Relaxed crystal structures

CsZr3Ta6N12 (P-31m), relaxed in r2SCAN:
{"group": "P-31m", "cell": {"a": 5.364, "c": 12.979}, "sites": [["Cs", "1b", 0, 0, 0.5], ["Zr", "1a", 0, 0, 0], ["Zr", "2c", "1/3", "2/3", 0], ["Ta", "6k", 0.6639, 0, 0.2144], ["N", "6k", 0.3333, 0, 0.1007], ["N", "6k", 0.3309, 0, 0.2926]]}

CsZr3Ta6N12 (P31m), no spin, relaxed in r2SCAN:
{"group": "P31m", "cell": {"a": 5.457, "c": 12.625}, "sites": [["Cs", "1a", 0, 0, 0.4991], ["Zr", "3c", 0.3363, 0, 0.0024], ["N", "3c", 0.657, 0, 0.1139], ["Ta", "1a", 0, 0, 0.1952], ["Ta", "2b", "1/3", "2/3", 0.2245], ["N", "3c", 0.3357, 0, 0.289], ["N", "1a", 0, 0, 0.8902], ["N", "2b", "1/3", "2/3", 0.8888], ["Ta", "3c", 0.6637, 0, 0.7885], ["N", "3c", 0.3314, 0, 0.7154]]}

RbZr5Ta2N8 (R-3m), relaxed in r2SCAN:
{"group": "R-3m", "cell": {"a": 3.21, "c": 67.276}, "sites": [["Rb", "3b", 0, 0, 0.5], ["Zr", "3a", 0, 0, 0], ["Zr", "6c", 0, 0, 0.3729], ["Zr", "6c", 0, 0, 0.7462], ["Ta", "6c", 0, 0, 0.1179], ["N", "6c", 0, 0, 0.6866], ["N", "6c", 0, 0, 0.0594], ["N", "6c", 0, 0, 0.4332], ["N", "6c", 0, 0, 0.7999]]}

KHf4Zr2N7 (R-3m), relaxed in r2SCAN:
{"group": "R-3m", "cell": {"a": 3.238, "c": 58.683}, "sites": [["K", "3b", 0, 0, 0.5], ["Zr", "6c", 0, 0, 0.3562], ["Hf", "6c", 0, 0, 0.0665], ["Hf", "6c", 0, 0, 0.7803], ["N", "3a", 0, 0, 0], ["N", "6c", 0, 0, 0.7126], ["N", "6c", 0, 0, 0.4227], ["N", "6c", 0, 0, 0.1303]]}

RbHf4Zr2N7 (R-3m), relaxed in r2SCAN:
{"group": "R-3m", "cell": {"a": 3.244, "c": 59.59}, "sites": [["Rb", "3b", 0, 0, 0.5], ["Zr", "6c", 0, 0, 0.3557], ["Hf", "6c", 0, 0, 0.0654], ["Hf", "6c", 0, 0, 0.7785], ["N", "3a", 0, 0, 0], ["N", "6c", 0, 0, 0.7119], ["N", "6c", 0, 0, 0.4211], ["N", "6c", 0, 0, 0.1281]]}

CsHf5Zr2N8 (R-3m), relaxed in r2SCAN:
{"group": "R-3m", "cell": {"a": 3.252, "c": 68.456}, "sites": [["Cs", "3b", 0, 0, 0.5], ["Hf", "3a", 0, 0, 0], ["Zr", "6c", 0, 0, 0.3719], ["Hf", "6c", 0, 0, 0.7426], ["Hf", "6c", 0, 0, 0.1163], ["N", "6c", 0, 0, 0.6848], ["N", "6c", 0, 0, 0.0585], ["N", "6c", 0, 0, 0.4286], ["N", "6c", 0, 0, 0.7969]]}

RbHf4Zr2TiN8 (R-3m), relaxed in r2SCAN:
{"group": "R-3m", "cell": {"a": 3.216, "c": 66.864}, "sites": [["Rb", "3b", 0, 0, 0.5], ["Ti", "3a", 0, 0, 0], ["Zr", "6c", 0, 0, 0.3705], ["Hf", "6c", 0, 0, 0.743], ["Hf", "6c", 0, 0, 0.1176], ["N", "6c", 0, 0, 0.6842], ["N", "6c", 0, 0, 0.0578], ["N", "6c", 0, 0, 0.4295], ["N", "6c", 0, 0, 0.799]]}

TlHf4Zr2N7 (R-3m), relaxed in r2SCAN:
{"group": "R-3m", "cell": {"a": 3.241, "c": 61.538}, "sites": [["Tl", "3b", 0, 0, 0.5], ["Zr", "6c", 0, 0, 0.3548], ["Hf", "6c", 0, 0, 0.0638], ["Hf", "6c", 0, 0, 0.7761], ["N", "3a", 0, 0, 0], ["N", "6c", 0, 0, 0.7107], ["N", "6c", 0, 0, 0.4179], ["N", "6c", 0, 0, 0.1233]]}

CsHf6Zr3N12 (P31m), relaxed in r2SCAN:
{"group": "P31m", "cell": {"a": 5.646, "c": 12.855}, "sites": [["Cs", "1a", 0, 0, 0.5026], ["Zr", "3c", 0.3337, 0, 0], ["N", "3c", 0.667, 0, 0.0972], ["Hf", "1a", 0, 0, 0.2165], ["Hf", "2b", "1/3", "2/3", 0.2219], ["N", "3c", 0.3308, 0, 0.2829], ["N", "1a", 0, 0, 0.9034], ["N", "2b", "1/3", "2/3", 0.9021], ["Hf", "3c", 0.665, 0, 0.7801], ["N", "3c", 0.3312, 0, 0.7169]]}

CsHf8Zr4N16 (R-3m), relaxed in PBEsol:
{"group": "R-3m", "cell": {"a": 6.494, "c": 38.135}, "sites": [["Cs", "3b", 0, 0, 0.5], ["Zr", "3a", 0, 0, 0], ["Zr", "9e", 0.5, 0, 0], ["Hf", "6c", 0, 0, 0.741], ["Hf", "18h", 0.4997, 0.5003, 0.7398], ["N", "6c", 0, 0, 0.3654], ["N", "18h", 0.4997, 0.5003, 0.3657], ["N", "6c", 0, 0, 0.0939], ["N", "18h", 0.4988, 0.5012, 0.0947]]}

CsHf8Zr4N16 (R-3m), relaxed in r2SCAN:
{"group": "R-3m", "cell": {"a": 6.533, "c": 38.68}, "sites": [["Cs", "3b", 0, 0, 0.5], ["Zr", "3a", 0, 0, 0], ["Zr", "9e", 0.5, 0, 0], ["Hf", "6c", 0, 0, 0.7408], ["Hf", "18h", 0.4996, 0.5004, 0.7396], ["N", "6c", 0, 0, 0.3651], ["N", "18h", 0.4998, 0.5002, 0.3654], ["N", "6c", 0, 0, 0.093], ["N", "18h", 0.4988, 0.5012, 0.0937]]}

CsHf6Zr3N12 (P31m), relaxed in PBEsol:
{"group": "P31m", "cell": {"a": 5.612, "c": 12.69}, "sites": [["Cs", "1a", 0, 0, 0.5032], ["Zr", "3c", 0.3337, 0, 0], ["N", "3c", 0.6668, 0, 0.0979], ["Hf", "1a", 0, 0, 0.2171], ["Hf", "2b", "1/3", "2/3", 0.2221], ["N", "3c", 0.3308, 0, 0.2855], ["N", "1a", 0, 0, 0.9025], ["N", "2b", "1/3", "2/3", 0.9013], ["Hf", "3c", 0.665, 0, 0.7798], ["N", "3c", 0.331, 0, 0.7142]]}

CsHf6Zr3N12 (P-31m), relaxed in r2SCAN:
{"group": "P-31m", "cell": {"a": 5.89, "c": 13.148}, "sites": [["Cs", "1b", 0, 0, 0.5], ["Zr", "1a", 0, 0, 0], ["Zr", "2c", "1/3", "2/3", 0], ["Hf", "6k", 0.336, 0, 0.2366], ["N", "6k", 0.3328, 0, 0.0831], ["N", "6k", 0.6709, 0, 0.2837]]}

CsHf6Zr3N12 (C2/m), relaxed in r2SCAN:
{"group": "C2/m", "cell": {"a": 5.646, "b": 9.779, "c": 12.958, "beta": 98.34}, "sites": [["Cs", "2d", 0, 0.5, 0.5], ["Zr", "2a", 0, 0, 0], ["Zr", "4g", 0, 0.3335, 0], ["Hf", "4i", 0.7417, 0, 0.2205], ["Hf", "8j", 0.7392, 0.3325, 0.2205], ["N", "4i", 0.3658, 0, 0.0968], ["N", "8j", 0.3657, 0.3335, 0.0979], ["N", "4i", 0.0966, 0, 0.2838], ["N", "8j", 0.0933, 0.3344, 0.2837]]}
